Relaxed surfaces of PbIn16Se7S16 (C2)

Miller indices refer to the conventional cell with roughly a = 23.6 Å, b = 11.4 Å, c = 10.5 Å, beta = 117.0°. A slab's termination, or an adsorbate's site, needn't be the most stable one. Unless it was free, the lattice is the bulk crystal's, which may come from another functional.

A (110) slab (32 In, 2 Pb, 32 S and 14 Se atoms), relaxed in r2SCAN with the first 45 atoms held:
80
Lattice="10.4562 0 0 5.0726 11.9142 0 0 0 33.8959" pbc="T T F"
S 1.235 2.25 11.597
S 9.152 8.393 11.737
In 3.734 2.47 11.934
In 11.646 8.309 12.199
Se 7.575 4.438 12.388
S 14.294 11.879 12.83
S 11.506 5.893 13.056
In 6.722 0.126 13.198
In 8.987 6.373 13.223
Se 5.144 7.924 13.798
S 3.752 3.446 14.223
S 11.74 9.709 14.239
In 6.241 3.894 14.465
In 14.258 9.953 14.479
Se 7.954 11.34 15.093
S 6.704 1.503 15.271
Pb 10.456 2.816 15.38
S 8.987 7.349 15.479
In 4.215 1.46 15.779
In 6.501 7.414 15.885
S 6.391 5.025 16.639
In 8.998 5.063 16.727
S 14.479 11.099 16.676
In 6.542 10.976 17.169
Se 12.906 7.165 17.345
S 4.065 2.656 17.917
In 1.459 2.709 17.998
S 6.377 8.624 18.041
In 3.883 9.057 18.225
Se 10.385 10.604 18.781
S 9.068 6.148 19.038
S 1.469 0.411 19.223
In 11.553 6.423 19.359
In 3.956 0.715 19.501
Se 8.006 2.072 20.093
S 11.845 4.045 20.173
S 14.245 9.994 20.515
In 9.359 4.162 20.579
In 11.727 10.06 20.851
Se 5.228 5.936 21.162
S 11.691 7.625 21.556
S 4.08 1.853 21.695
In 3.734 7.844 21.893
In 6.574 1.769 22.158
Se 7.575 9.813 22.347
Se 2.281 1.972 7.371
S 9.228 9.358 7.654
In 6.7 9.409 7.827
S 6.483 3.009 8.023
In 4.161 3.121 8.487
Se 10.025 5.228 9.017
S 8.973 0.825 9.077
In 0.915 1.05 9.336
In 9.049 7.712 9.348
In 7.372 4.754 9.404
S 6.604 7.037 9.363
Se 13.152 8.538 10.216
S 6.435 10.631 10.171
S 3.767 4.588 10.478
In 14.382 10.773 10.49
In 11.693 4.629 10.907
Se 5.199 0.549 11.219
S 9.364 5.213 22.885
S 11.507 11.294 23.028
Se 10.358 1.012 23.064
In 6.872 5.531 23.084
In 8.999 11.758 23.183
In 9.185 2.991 24.141
S 6.676 3.201 24.198
S 3.745 8.673 24.269
In 6.214 9.395 24.43
S 6.858 6.969 25.202
In 1.165 1.031 25.298
S 3.651 0.991 25.362
In 4.449 6.645 25.494
Pb 11.213 5.53 25.819
S 10.382 3.021 26.343
S 6.062 10.71 26.497
Se 3.283 4.884 26.683
In 8.793 10.716 27.021

A (110) slab (32 In, 2 Pb, 32 S and 14 Se atoms), relaxed in r2SCAN with the first 45 atoms held:
80
Lattice="10.4562 0 0 5.0726 11.9142 0 0 0 33.8959" pbc="T T F"
S 1.235 2.25 11.597
S 9.152 8.393 11.737
In 3.734 2.47 11.934
In 11.646 8.309 12.199
Se 7.575 4.438 12.388
S 14.294 11.879 12.83
S 11.506 5.893 13.056
In 6.722 0.126 13.198
In 8.987 6.373 13.223
Se 5.144 7.924 13.798
S 3.752 3.446 14.223
S 11.74 9.709 14.239
In 6.241 3.894 14.465
In 14.258 9.953 14.479
Se 7.954 11.34 15.093
S 6.704 1.503 15.271
Pb 10.456 2.816 15.38
S 8.987 7.349 15.479
In 4.215 1.46 15.779
In 6.501 7.414 15.885
S 6.391 5.025 16.639
In 8.998 5.063 16.727
S 14.479 11.099 16.676
In 6.542 10.976 17.169
Se 12.906 7.165 17.345
S 4.065 2.656 17.917
In 1.459 2.709 17.998
S 6.377 8.624 18.041
In 3.883 9.057 18.225
Se 10.385 10.604 18.781
S 9.068 6.148 19.038
S 1.469 0.411 19.223
In 11.553 6.423 19.359
In 3.956 0.715 19.501
Se 8.006 2.072 20.093
S 11.845 4.045 20.173
S 14.245 9.994 20.515
In 9.359 4.162 20.579
In 11.727 10.06 20.851
Se 5.228 5.936 21.162
S 11.691 7.625 21.556
S 4.08 1.853 21.695
In 3.734 7.844 21.893
In 6.574 1.769 22.158
Se 7.575 9.813 22.347
Se 2.285 1.967 7.372
S 9.196 9.32 7.632
In 6.69 9.365 7.885
S 6.474 3.047 8.007
In 4.156 3.126 8.49
Se 10.015 5.212 9.021
S 8.958 0.85 9.08
In 0.901 1.064 9.331
In 7.36 4.749 9.444
S 6.601 7.043 9.414
In 9.059 7.696 9.358
Se 13.123 8.562 10.193
S 6.407 10.635 10.164
S 3.761 4.593 10.476
In 14.349 10.796 10.492
In 11.691 4.629 10.914
Se 5.22 0.572 11.202
S 9.3 5.198 22.852
Se 10.154 0.93 23.026
S 11.464 11.299 23.029
In 6.802 5.516 23.149
In 8.958 11.762 23.181
In 9.186 3.021 24.163
S 6.653 3.169 24.214
S 3.812 8.697 24.225
In 6.29 9.186 24.45
Pb 2.365 3.802 24.749
In 4.341 6.399 25.234
In 0.823 0.701 25.307
S 3.379 1.091 25.294
S 6.859 6.86 25.27
S 10.553 2.926 26.239
S 6.104 10.497 26.555
Se 3.124 5.111 27.012
In 8.739 11 27.25

A (001) slab (32 In, 2 Pb, 32 S and 14 Se atoms), relaxed in r2SCAN with the first 40 atoms held:
80
Lattice="11.3165 0 0 -5.6583 11.7863 0 0 0 32.6827" pbc="T T F"
In 8.183 2.92 11.983
S -0.585 3.079 11.981
In 5.721 9.143 12.08
S -3.147 8.954 12.176
Pb 5.93 4.776 12.67
S 8.17 0.598 13.164
In 5.721 0.41 13.26
S -0.585 6.474 13.359
In -3.134 6.632 13.356
Se 4.068 8.626 13.932
In -0.172 4.134 14.232
S 2.332 4.185 14.361
In -2.758 9.969 14.45
S -0.286 10.062 14.542
Se 1.305 0.084 14.999
S 5.346 1.865 15.345
In 2.869 1.997 15.525
S -3.23 7.83 15.671
In 5.637 7.932 15.788
Se -1.592 3.321 16.171
S 5.211 5.508 16.512
In 2.733 5.297 16.6
In 0.081 11.462 16.626
S 2.541 11.271 16.829
Se 1.183 7.164 17.321
S 2.541 3.057 17.812
In 0.081 2.866 18.015
In 2.733 9.031 18.041
S 5.211 8.82 18.13
Se -1.592 11.007 18.47
In 5.637 6.396 18.853
S 8.087 6.498 18.97
In 8.527 0.545 19.116
S -0.312 0.677 19.297
Se 6.964 2.458 19.642
S -0.286 4.266 20.1
In 8.558 4.359 20.191
S 2.332 10.144 20.28
In -0.172 10.194 20.409
Se 4.068 5.703 20.709
S -3.95 10.705 7.141
S 5.089 1.352 7.235
In 0.449 5.036 7.43
S 2.762 6.257 7.594
In 2.877 0.91 7.908
Se 1.471 2.773 8.955
Se -1.24 6.212 9.034
In 6.032 10.145 8.98
In 3.332 4.549 9.397
In 5.859 1.98 9.479
S 8.313 1.847 9.604
In 2.678 7.769 9.597
S 5.719 4.477 9.794
S 5.264 7.98 9.807
Se 1.297 9.832 9.875
In 2.924 11.498 10.863
S 5.458 11.44 10.973
In -0.113 5.425 11.141
Se 4.261 0.922 11.235
S 2.387 5.915 11.281
In -3.128 7.562 21.327
In -0.043 2.107 21.382
S -0.598 7.927 21.403
S 2.388 1.712 21.691
S 8.127 5.281 22.514
S -0.163 11.503 22.612
In 5.64 5.147 22.692
Pb 6.133 9.28 22.732
Se 9.606 1.983 23.271
In 3.229 0.122 23.497
In -0.383 9.144 23.596
In 2.644 3.312 23.736
Se 1.091 5.292 23.668
In 2.733 7.137 24.052
S 5.015 3.343 24.163
S 5.175 7.224 24.197
In 11.158 0.249 24.411
Se -2.861 9.494 24.47
S 1.642 9.087 24.903
S 2.04 1.383 25.298

A (11-1) slab (32 In, 2 Pb, 32 S and 14 Se atoms), relaxed in r2SCAN with the first 28 atoms held:
80
Lattice="12.9491 0 0 3.9083 12.4763 0 0 0 29.7165" pbc="T T F"
S 8.337 4.34 12.781
S 3.849 10.455 12.795
S 10.245 10.482 13.038
S 1.738 4.293 13.093
In 12.474 11.642 13.126
In 6.551 2.59 13.199
In 4.015 5.469 13.23
In 14.969 8.793 13.222
Pb 11.444 2.294 14.302
S 7.692 0.984 14.718
S 5.339 4.12 14.827
S 3.115 7.241 14.809
S 13.715 10.321 14.786
In 15.825 11.847 14.774
In 7.506 5.47 14.889
Se 7.322 7.994 14.921
Se 3.456 0.394 15.046
Se 11.808 6.661 15.123
In 9.666 11.82 15.116
In 14.141 5.669 15.194
S 8.766 4.15 16.581
S 4.078 10.465 16.553
In 12.94 2.557 16.887
S 2.09 4.099 16.858
S 10.491 10.265 16.856
In 6.152 11.837 17.021
In 8.492 8.688 17.054
In 10.785 5.615 17.184
In 4.672 12.076 6.376
Se 12.515 2.207 7.149
Se 11.297 6.609 7.327
In 12.74 4.633 7.939
Se 3.228 0.522 8.025
In 7.642 1.627 8.861
S 7.848 4.485 8.871
S 3.783 10.71 8.856
In 1.446 2.174 8.974
S 2.066 4.627 9.054
S 10.315 10.914 9.208
In 10.034 5.558 9.276
In 5.896 11.56 9.763
In 9.125 9.133 10.168
S 11.73 4.155 10.417
In 15.854 11.826 10.897
In 7.123 5.554 10.953
Se 9.591 0.363 11.126
S 0.942 1.013 11.141
Se 5.307 2.013 11.059
In 13.731 5.5 11.125
Se 4.826 6.534 11.092
S 9.259 7.021 11.18
Se 13.596 8.04 11.21
In 9.246 11.962 11.223
S 7.265 10.35 11.379
In 16.009 11.701 18.524
Se 13.626 12.435 18.478
S 1.024 0.929 18.556
S 7.334 10.305 18.633
S 11.85 4.036 18.724
In 7.842 5.037 18.73
S 9.386 7.07 18.716
Se 14.005 7.616 18.787
In 14.14 5.058 19.012
Se 5.675 1.411 19.078
Se 5.465 5.999 19.111
In 9.722 11.34 19.07
S 8.766 3.827 20.635
S 10.93 9.967 20.625
S 3.685 10.456 20.669
In 15.319 8.123 20.812
In 12.826 11.515 20.77
S 2.021 3.854 20.925
Pb 6.199 8.053 21.035
In 7.042 1.969 21.169
In 4.191 4.765 21.184
S 14.911 10.355 21.912
In 7.441 5.451 22.111
S 3.968 7.07 22.312
S 8.432 0.614 22.562
S 5.741 3.59 22.692

A (31-1) slab (32 In, 2 Pb, 32 S and 14 Se atoms), relaxed in r2SCAN with the first 26 atoms held:
80
Lattice="12.9491 0 0 0.8489 15.3843 0 0 0 27.1903" pbc="T T F"
S 0.679 1.337 11.693
S 10.767 6.84 11.731
S 11.244 14.649 11.748
S 7.612 8.717 11.803
S 0.936 8.996 11.768
S 7.964 12.487 11.826
S 1.365 12.801 11.797
S 7.215 1.023 11.875
S 3.991 3.093 11.939
S 7.461 4.847 11.878
S 0.909 5.089 11.92
S 4.363 10.746 11.899
In 9.711 8.599 13.341
In 9.214 0.734 13.438
In 3.151 12.283 13.52
In 2.738 4.566 13.554
Pb 11.207 11.165 13.753
Se 10.384 2.824 14.254
Se 4.069 6.588 14.327
Se 4.492 14.271 14.315
S 8.685 6.829 14.868
S 9.158 14.357 14.945
S 1.642 2.893 15.012
S 2.01 10.674 15.036
Se 5.898 2.545 15.573
Se 6.246 10.313 15.606
In 2.258 8.619 6.954
In 8.152 4.873 7.133
Se 2.406 11.145 8.101
Se 8.865 14.834 8.129
In 6.768 13.53 8.22
Se 8.532 7.596 8.3
S 13.665 15.14 8.453
S 13.259 7.228 8.599
S 6.42 11.157 8.627
S 6.267 3.473 8.704
Se 10.325 3.013 9.394
Se 4.277 7.019 9.822
In 8.408 9.933 9.764
Se 4.918 14.635 9.86
Se 10.797 10.813 10.036
In 11.536 0.918 10.179
In 11.866 8.499 10.189
In 2.232 14.486 10.191
In 7.998 2.839 10.387
In 1.848 6.997 10.532
In 2.177 10.743 10.51
In 5.307 4.828 10.566
In 8.535 6.694 10.679
In 8.993 14.383 10.696
In 1.842 3.153 10.833
In 5.758 12.354 10.889
Se 12.726 6.531 16.126
Se 13.374 14.298 16.091
S 10.114 11.568 16.251
In 7.414 8.244 16.493
In 7.059 0.401 16.572
In 3.493 2.413 16.608
In 10.953 13.963 16.64
In 10.281 6.281 16.706
In 3.952 10.06 16.696
In 10.529 2.395 16.81
In 3.841 6.501 16.882
In 4.562 13.983 16.852
In 0.676 4.301 16.983
In 1.209 12.065 17.037
In 11.097 9.943 17.784
S 9.353 4.365 17.938
S 6.173 6.602 17.895
S 9.185 0.574 17.971
S 3.011 4.448 18.049
S 2.857 8.385 18.003
S 6.803 14.107 17.951
S 2.823 0.597 18.073
Pb 6.744 4.046 18.122
S 3.485 12.15 18.107
S 12.528 2.533 18.155
S 9.449 8.23 18.196
S 13.036 10.762 18.808
In 4.952 0.544 19.808
